Relaxed surfaces of Hf2Al4C5 (P63mc)

Miller indices refer to the conventional cell with roughly a = 3.3 Å, c = 27.3 Å. A slab's termination, or an adsorbate's site, needn't be the most stable one. Unless it was free, the lattice is the bulk crystal's, which may come from another functional.

A (10-10) slab (32 Al, 40 C and 16 Hf atoms), relaxed in r2SCAN:
88
Lattice="3.3182 0 0 0 27.2596 0 0 0 30.3262" pbc="T T F"
C 1.659 5.499 7.513
Al 1.659 7.444 7.623
Al 1.659 3.606 7.754
C 0 8.157 8.302
C 0 2.764 8.549
Al 0 5.586 8.481
Al 0 10.025 8.796
C 1.659 10.941 9.507
Hf 1.659 1.406 9.622
Al 0 7.636 10.328
C 0 5.573 10.445
C 0 0.128 10.453
Al 0 3.646 10.489
Hf 0 12.259 10.574
C 1.659 8.032 11.328
C 1.659 2.752 11.392
Al 1.659 5.89 11.438
Al 1.659 9.966 11.398
C 1.659 13.556 11.429
Hf 1.659 26.033 11.413
C 0 24.707 12.214
C 0 10.909 12.328
Hf 0 1.362 12.398
Hf 0 14.884 12.392
Al 1.659 23.602 12.846
C 1.659 21.716 13.112
C 1.659 0.009 13.249
C 1.659 16.195 13.249
Al 1.659 19.787 13.167
Al 1.659 3.65 13.343
Al 1.659 7.696 13.304
Hf 1.659 12.265 13.33
C 1.659 5.581 13.394
C 0 19.167 13.935
Al 0 17.215 14.022
Al 0 21.534 14.084
C 0 2.728 14.245
C 0 13.622 14.225
Hf 0 25.857 14.198
C 0 8.069 14.278
Al 0 9.997 14.252
Al 0 5.914 14.405
C 1.659 24.576 15.145
Hf 1.659 1.341 15.174
C 1.659 10.946 15.181
Hf 1.659 14.971 15.152
Al 0 19.544 15.921
C 0 21.699 16.049
Hf 0 12.227 16.128
C 0 16.358 16.082
Al 0 23.626 16.074
C 0 27.252 16.102
Al 0 7.904 16.242
Al 0 3.585 16.304
C 0 5.537 16.391
C 1.659 19.211 16.933
Al 1.659 17.28 16.983
Al 1.659 21.326 17.023
Hf 1.659 25.895 16.996
C 1.659 2.565 17.077
C 1.659 13.639 17.077
Al 1.659 6.157 17.159
C 1.659 8.086 17.215
Al 1.659 9.972 17.481
Hf 0 1.254 17.934
Hf 0 14.992 17.928
C 0 24.539 17.998
C 0 11.077 18.112
Hf 1.659 12.403 18.913
C 1.659 16.382 18.934
Al 1.659 19.52 18.888
Al 1.659 23.596 18.928
C 1.659 27.185 18.897
C 1.659 21.662 18.998
Al 0 17.276 19.837
Hf 0 25.889 19.752
C 0 13.758 19.873
C 0 19.203 19.881
Al 0 21.266 19.998
Hf 1.659 15.036 20.704
C 1.659 24.571 20.819
Al 0 23.655 21.53
C 0 16.394 21.777
Al 0 19.215 21.846
C 0 21.786 22.025
Al 1.659 17.236 22.572
Al 1.659 21.074 22.704
C 1.659 19.129 22.813

A (0001) slab (8 Al, 10 C and 4 Hf atoms), relaxed in r2SCAN with the first 14 atoms held:
22
Lattice="3.3182 0 0 -1.6591 2.8737 0 0 0 40.4303" pbc="T T F"
Hf 1.659 0.958 12.088
C 0 1.916 13.434
Hf 0 0 14.759
C 1.659 0.958 16.14
Al 0 1.916 17.045
C 0 1.916 18.981
Al 1.659 0.958 19.301
Al 0 1.916 21.13
C 1.659 0.958 21.495
Al 1.659 0.958 23.43
C 0 0 24.365
Hf 0 1.916 25.718
C 1.659 0.958 27.064
Hf 0 0 28.389
Al 1.659 0.958 7.579
C 0 1.916 7.828
Al 0 1.916 9.796
C 0 0 10.731
C 0 1.916 29.765
Al 1.659 0.958 30.68
C 1.659 0.958 32.638
Al 0 1.916 32.851
